Relaxed surfaces of Fe5Ge2 (R-3m)

Miller indices refer to the conventional cell with roughly a = 4.1 Å, c = 17.6 Å. A slab's termination, or an adsorbate's site, needn't be the most stable one. Unless it was free, the lattice is the bulk crystal's, which may come from another functional.

A (01-15) slab (20 Fe and 8 Ge atoms, net moment 51.9 μB), relaxed in r2SCAN with the first 14 atoms held:
28
Lattice="4.0687 0 0 2.0344 8.3902 0 0 0 23.7528" pbc="T T F"
Ge 4.068 0.487 5.87
Fe 2.034 1.734 6.323
Fe 2.033 6.603 6.733
Ge 4.068 5.245 6.79
Fe 4.069 2.64 7.319
Fe 4.068 7.819 7.307
Fe 2.034 4.305 7.714
Fe 4.068 0.292 8.405
Fe 2.034 2.136 8.671
Fe 4.069 4.295 9.143
Fe 2.034 6.315 9.477
Ge 2.034 0.065 9.931
Fe 4.069 1.982 10.165
Ge 2.034 3.9 10.4
Fe 4.069 6.043 10.887
Fe 2.034 8.054 11.182
Fe 2.034 1.812 11.631
Fe 4.069 3.848 11.985
Ge 2.035 5.953 12.413
Fe 4.068 7.925 12.678
Ge 4.068 1.452 12.919
Fe 2.035 3.56 13.38
Fe 4.069 5.603 13.748
Fe 2.034 7.765 14.174
Fe 2.034 1.333 14.484
Ge 4.07 3.399 14.869
Fe 2.035 5.526 15.064
Ge 4.068 7.389 15.468

A (01-15) slab (20 Fe and 8 Ge atoms, net moment 52 μB), relaxed in r2SCAN with the first 14 atoms held:
28
Lattice="4.0687 0 0 2.0344 8.3902 0 0 0 23.7528" pbc="T T F"
Ge 4.068 7.397 5.77
Fe 2.035 5.542 6.172
Ge 4.07 3.408 6.373
Fe 2.034 1.342 6.759
Fe 2.034 7.784 7.059
Fe 4.069 5.61 7.493
Fe 2.035 3.579 7.859
Ge 4.069 1.457 8.324
Fe 4.069 7.93 8.572
Ge 2.034 5.989 8.806
Fe 4.069 3.848 9.259
Fe 2.034 1.829 9.594
Fe 2.034 8.06 10.065
Fe 4.069 6.04 10.4
Ge 2.034 3.989 10.824
Fe 4.069 2.039 10.996
Ge 4.069 8.317 11.351
Fe 2.035 6.452 11.942
Fe 4.069 4.326 12.098
Fe 2.034 2.085 12.495
Fe 4.068 0.438 12.867
Fe 2.034 4.242 13.545
Fe 4.068 7.771 13.894
Fe 4.068 2.689 13.97
Ge 4.068 5.225 14.469
Fe 2.034 6.556 14.57
Fe 2.034 1.682 14.844
Ge 4.068 0.456 15.373

A (01-15) slab with O added as an adsorbate (40 Fe, 16 Ge and 1 O atoms, net moment 104.7 μB), relaxed in r2SCAN with the first 28 atoms held:
57
Lattice="8.1374 0 0 2.0344 8.3902 0 0 0 23.7528" pbc="T T F"
Ge 4.068 7.397 5.77
Ge 8.137 7.397 5.77
Fe 2.035 5.542 6.172
Fe 6.103 5.542 6.172
Ge 4.07 3.408 6.373
Ge 8.139 3.408 6.373
Fe 2.034 1.342 6.759
Fe 6.103 1.342 6.759
Fe 2.034 7.784 7.059
Fe 6.103 7.784 7.059
Fe 4.069 5.61 7.493
Fe 8.137 5.61 7.493
Fe 2.035 3.579 7.859
Fe 6.104 3.579 7.859
Ge 4.069 1.457 8.324
Ge 8.137 1.457 8.324
Fe 4.069 7.93 8.572
Fe 8.137 7.93 8.572
Ge 2.034 5.989 8.806
Ge 6.103 5.989 8.806
Fe 4.069 3.848 9.259
Fe 8.137 3.848 9.259
Fe 2.034 1.829 9.594
Fe 6.103 1.829 9.594
Fe 2.034 8.06 10.065
Fe 6.103 8.06 10.065
Fe 4.069 6.04 10.4
Fe 8.137 6.04 10.4
Ge 2.019 3.985 10.805
Ge 6.123 3.995 10.806
Fe 4.06 2.036 10.984
Fe 8.134 2.042 10.993
Ge 4.077 8.325 11.378
Ge 8.13 8.329 11.359
Fe 4.056 4.272 12.044
Fe 2.025 6.41 11.966
Fe 6.107 6.46 11.951
Fe 8.152 4.331 12.093
Fe 2.035 2.123 12.533
Fe 6.076 2.114 12.522
Fe 8.136 0.455 12.842
Fe 4.056 0.538 12.912
Fe 6.088 4.33 13.525
Fe 2.038 4.34 13.654
Fe 8.07 2.707 13.86
Ge 4.11 5.694 13.943
Fe 8.117 7.966 13.946
Fe 4.156 2.886 14.099
Fe 4.066 8.084 14.063
Ge 8.102 5.417 14.332
Fe 2.002 6.752 14.49
Fe 6.127 6.734 14.558
Fe 6.113 1.806 14.954
Fe 2.051 1.95 14.968
O 2.811 3.602 15.263
Ge 4.064 0.565 15.45
Ge 8.185 0.619 15.412

A (01-15) slab with O added as an adsorbate (40 Fe, 16 Ge and 1 O atoms, net moment 104.6 μB), relaxed in r2SCAN with the first 28 atoms held:
57
Lattice="8.1374 0 0 2.0344 8.3902 0 0 0 23.7528" pbc="T T F"
Ge 4.068 7.397 5.77
Ge 8.137 7.397 5.77
Fe 2.035 5.542 6.172
Fe 6.103 5.542 6.172
Ge 4.07 3.408 6.373
Ge 8.139 3.408 6.373
Fe 2.034 1.342 6.759
Fe 6.103 1.342 6.759
Fe 2.034 7.784 7.059
Fe 6.103 7.784 7.059
Fe 4.069 5.61 7.493
Fe 8.137 5.61 7.493
Fe 2.035 3.579 7.859
Fe 6.104 3.579 7.859
Ge 4.069 1.457 8.324
Ge 8.137 1.457 8.324
Fe 4.069 7.93 8.572
Fe 8.137 7.93 8.572
Ge 2.034 5.989 8.806
Ge 6.103 5.989 8.806
Fe 4.069 3.848 9.259
Fe 8.137 3.848 9.259
Fe 2.034 1.829 9.594
Fe 6.103 1.829 9.594
Fe 2.034 8.06 10.065
Fe 6.103 8.06 10.065
Fe 4.069 6.04 10.4
Fe 8.137 6.04 10.4
Ge 2.019 3.985 10.819
Ge 6.122 3.98 10.821
Fe 4.066 2.027 11.007
Fe 8.139 2.039 10.993
Ge 4.073 8.321 11.368
Ge 8.134 8.304 11.365
Fe 6.091 6.449 11.938
Fe 4.071 4.321 12.04
Fe 2.052 6.446 11.954
Fe 8.143 4.314 12.109
Fe 2.035 2.09 12.54
Fe 6.097 2.062 12.534
Fe 4.074 0.451 12.921
Fe 8.139 0.467 12.888
Fe 6.123 4.235 13.537
Fe 2.036 4.288 13.542
Fe 4.08 2.898 13.939
Fe 8.148 7.836 13.935
Fe 8.138 2.705 14.043
Fe 4.07 7.874 13.961
Ge 4.07 5.381 14.312
Fe 6.143 6.548 14.411
Ge 8.156 5.245 14.479
Fe 2.024 6.622 14.589
Fe 6.032 1.724 14.916
Fe 2.129 1.756 14.899
Ge 8.156 0.546 15.405
Ge 4.009 0.097 15.657
O 4.138 1.981 15.658

A (01-15) slab (40 Fe and 16 Ge atoms, net moment 104.1 μB), relaxed in r2SCAN with the first 28 atoms held:
56
Lattice="8.1374 0 0 2.0344 8.3902 0 0 0 23.7528" pbc="T T F"
Ge 4.068 7.397 5.77
Ge 8.137 7.397 5.77
Fe 2.035 5.542 6.172
Fe 6.103 5.542 6.172
Ge 4.07 3.408 6.373
Ge 8.139 3.408 6.373
Fe 2.034 1.342 6.759
Fe 6.103 1.342 6.759
Fe 2.034 7.784 7.059
Fe 6.103 7.784 7.059
Fe 4.069 5.61 7.493
Fe 8.137 5.61 7.493
Fe 2.035 3.579 7.859
Fe 6.104 3.579 7.859
Ge 4.069 1.457 8.324
Ge 8.137 1.457 8.324
Fe 4.069 7.93 8.572
Fe 8.137 7.93 8.572
Ge 2.034 5.989 8.806
Ge 6.103 5.989 8.806
Fe 4.069 3.848 9.259
Fe 8.137 3.848 9.259
Fe 2.034 1.829 9.594
Fe 6.103 1.829 9.594
Fe 2.034 8.06 10.065
Fe 6.103 8.06 10.065
Fe 4.069 6.04 10.4
Fe 8.137 6.04 10.4
Ge 2.034 3.993 10.82
Ge 6.102 3.993 10.82
Fe 4.069 2.04 10.995
Fe 8.137 2.041 10.995
Ge 4.068 8.314 11.352
Ge 8.137 8.316 11.351
Fe 2.034 6.455 11.945
Fe 6.104 6.457 11.945
Fe 4.068 4.325 12.096
Fe 8.136 4.327 12.097
Fe 2.034 2.084 12.493
Fe 6.101 2.087 12.494
Fe 4.068 0.443 12.87
Fe 8.137 0.442 12.868
Fe 2.033 4.24 13.546
Fe 6.101 4.245 13.546
Fe 4.068 7.78 13.903
Fe 8.135 7.778 13.899
Fe 4.067 2.697 13.975
Fe 8.136 2.696 13.973
Ge 4.066 5.233 14.466
Ge 8.135 5.23 14.469
Fe 2.032 6.558 14.57
Fe 6.102 6.56 14.573
Fe 6.1 1.689 14.846
Fe 2.032 1.692 14.851
Ge 4.066 0.461 15.376
Ge 8.134 0.46 15.373
